Monoclinic Ca2IrGaO6 from first principles

Ca2IrGaO6 was derived from Sr2IrGaO6 (C2/m; itself a constructed crystal) by replacing Sr by Ca.

Structure relaxed by r2SCAN in the program VASP. Relaxed separately: PBEsol (VASP) and the machine-learned potential MACE-MPA-0.

Computing times, on virtual CPUs of a shared Intel Xeon server
Method | k-points | One run
r2SCAN (VASP) | 7×7×7 | 3.6 min on 16 CPUs
PBEsol (VASP) | 7×7×7 | 2.8 min on 6 CPUs
rMS-RPBEl (VASP) | 7×7×7 | 6.1 min on 6 CPUs
MACE-MPA-0 | n/a | under 1 s on 1 CPU
One run is the wall time to compute the 10-atom cell from scratch, at fixed geometry with those k-points, plus any analysis of its bands, orbitals and charges, which differs between methods.

r2SCAN tends to overstate a metal's moments. r2SCAN often misses the gap of magnetic compounds like this one. Bulk Ca2IrGaO6 was computed with parallel spins. At its relaxed geometry under PBEsol, one antiparallel start ends within 15 meV per magnetic atom, so the true order is left open. That test may not hold for r2SCAN, which finds much larger moments. The k-mesh alone can make changes of about 3% in the density of states, so its trend here is hardly resolved.

The crystal is monoclinic (C2/m). Its primitive cell in POSCAR format:
Ca2IrGaO6
1.0
4.6978 -2.7108 -0.003
4.6978 2.7108 -0.003
-3.188 0 4.4639
O Ga Ca Ir
6 1 2 1
Direct
0.2495 0.2495 0.1552
0.7505 0.7505 0.8448
0.8036 0.3015 0.303
0.1964 0.6985 0.697
0.6985 0.1964 0.697
0.3015 0.8036 0.303
0 0 0
0.2502 0.2502 0.7364
0.7498 0.7498 0.2636
0.5 0.5 0.5

Method | Formation energy (eV/atom) | Spin moment per atom (μB) | Volume per atom (Å³) | Bulk modulus (GPa)
r2SCAN | −2.154 | 0.20 | 11.36 | n/a
PBEsol | −2.022 | 0.16 | 11.24 | n/a
MACE-MPA-0 | −2.070 | n/a | 11.72 | 148

It has no band gap in r2SCAN, and the states at the Fermi level are mainly Ir d and O p.

At 0 K, MACE-MPA-0 finds it unstable, with imaginary vibration in a supercell of 80 atoms (down to 116i cm⁻¹).